Relaxed surfaces of RbScO2 (R-3m)

Miller indices refer to the conventional cell with roughly a = 3.2 Å, c = 19.2 Å. A slab's termination, or an adsorbate's site, needn't be the most stable one. Unless it was free, the lattice is the bulk crystal's, which may come from another functional.

A (10-14) slab (12 O, 6 Rb and 6 Sc atoms), relaxed in r2SCAN:
24
Lattice="3.2504 0 0 0 7.4225 0 0 0 28.5756" pbc="T T F"
Rb 1.625 3.064 7.733
O 0 5.531 8.064
Sc 1.625 6.798 8.428
O 0 0.845 8.501
O 1.625 6.892 10.429
Sc 0 0.931 10.65
Rb 0 4.478 10.58
O 1.625 2.269 10.905
O 0 0.904 12.807
Rb 1.625 5.997 13.045
Sc 1.625 2.288 13.092
O 0 3.689 13.345
O 1.625 2.31 15.23
Rb 0 0.002 15.531
Sc 0 3.711 15.484
O 1.625 5.095 15.769
O 0 3.73 17.67
Sc 1.625 5.068 17.926
Rb 1.625 1.521 17.996
O 0 6.529 18.147
O 1.625 5.154 20.075
Sc 0 6.624 20.148
O 1.625 0.468 20.512
Rb 0 2.936 20.843

A (10-11) slab (24 O, 12 Rb and 12 Sc atoms), relaxed in r2SCAN:
48
Lattice="6.5009 0 0 -1.6252 6.4721 0 0 0 32.6113" pbc="T T F"
Rb 0.004 1.449 6.822
O 1.58 2.529 8.571
O 4.922 2.54 8.56
Sc 3.25 3.388 9.49
Sc 0.001 3.46 9.569
O 1.638 4.674 10.206
O 4.864 4.685 10.194
Rb 4.868 0.385 10.339
Rb 1.632 0.398 10.363
O 3.254 2.636 11.349
O -0.002 2.649 11.388
Sc 1.633 3.895 12.191
Sc 4.869 3.897 12.192
O 0 5.042 12.917
O 3.251 5.04 12.92
Rb -0.001 0.804 13.407
Rb 3.252 0.804 13.403
O 4.873 3.063 14.148
O 1.628 3.061 14.151
Sc 0 4.254 14.932
Sc 3.251 4.253 14.937
O 1.625 5.452 15.683
O 4.876 5.451 15.686
Rb 1.625 1.224 16.306
Rb 4.876 1.224 16.306
O 0 3.469 16.926
O 3.251 3.468 16.928
Sc 1.625 4.668 17.674
Sc 4.876 4.667 17.679
O 0.002 5.858 18.463
O 3.248 5.86 18.46
Rb 0.001 1.645 19.205
Rb 3.249 1.645 19.208
O 1.625 3.881 19.691
O 4.876 3.879 19.695
Sc 0.007 5.024 20.419
Sc 3.243 5.025 20.42
O 4.877 6.272 21.223
O 1.622 6.285 21.262
Rb 4.869 2.05 22.249
Rb 1.633 2.063 22.272
O 0.011 4.236 22.417
O 3.238 4.247 22.405
Sc 4.874 5.461 23.043
Sc 1.625 5.533 23.122
O 3.296 6.392 24.04
O -0.047 6.381 24.051
Rb -0.004 1 25.789

A (0001) slab (8 O, 4 Rb and 4 Sc atoms), relaxed in r2SCAN:
16
Lattice="3.2504 0 0 0 5.6299 0 0 0 28.7074" pbc="T T F"
Rb 0 0.094 8.246
O 0 1.839 10.129
O 1.625 4.734 10.051
Sc 0 3.722 11.097
Sc 1.625 0.95 11.207
O 1.625 2.835 12.207
O 0 5.61 12.248
Rb 1.625 4.68 14.326
Rb 0 1.888 14.381
O 1.625 0.958 16.46
O 0 3.733 16.5
Sc 0 5.618 17.5
Sc 1.625 2.846 17.61
O 1.625 4.729 18.578
O 0 1.834 18.656
Rb 1.625 0.844 20.462

A (10-17) slab (28 O, 14 Rb and 14 Sc atoms), relaxed in r2SCAN:
56
Lattice="6.5009 0 0 -1.6252 9.1733 0 0 0 29.6555" pbc="T T F"
Rb 4.879 8.508 7.611
O -0.037 6.932 8.882
O 3.287 6.933 8.882
O 0.011 4.208 9.189
O 3.238 4.215 9.196
Sc 1.625 5.6 9.173
Sc 4.876 5.511 9.25
Rb 1.643 1.924 9.564
Rb 4.849 1.882 9.59
O 4.875 9.06 10.703
O 1.626 9.066 10.787
Sc 0.007 7.696 10.886
Sc 3.245 7.691 10.889
O 1.625 6.232 11.072
O 4.876 6.209 11.122
Rb 0.009 3.935 11.905
Rb 3.241 3.937 11.91
O 1.624 1.879 12.741
O 4.877 1.882 12.734
Sc 3.25 0.478 12.848
Sc 0 0.482 12.85
O -0.009 8.235 12.953
O 3.26 8.234 12.957
Rb 1.624 6.052 13.831
Rb 4.876 6.051 13.842
O 0.002 3.885 14.737
O 3.248 3.881 14.725
Sc 1.627 2.467 14.83
Sc 4.874 2.469 14.826
O -0.002 1.051 14.919
O 3.252 1.054 14.931
Rb -0.001 8.058 15.814
Rb 3.252 8.057 15.824
O 1.616 5.875 16.698
O 4.885 5.874 16.702
Sc 0 4.454 16.805
Sc 3.251 4.458 16.807
O 1.624 3.054 16.921
O 4.877 3.057 16.915
Rb 3.26 0.998 17.745
Rb -0.009 1.001 17.751
O 0 7.9 18.534
O 3.251 7.877 18.584
Sc 1.631 6.418 18.766
Sc 4.869 6.413 18.769
O 3.25 5.042 18.869
O 0.001 5.049 18.953
Rb 4.858 3.012 20.092
Rb 1.652 3.053 20.065
Sc 0 8.598 20.405
O -0.011 0.728 20.467
O 3.263 0.721 20.459
Sc 3.25 8.509 20.483
O 1.588 7.175 20.773
O 4.912 7.177 20.773
Rb -0.003 5.601 22.045
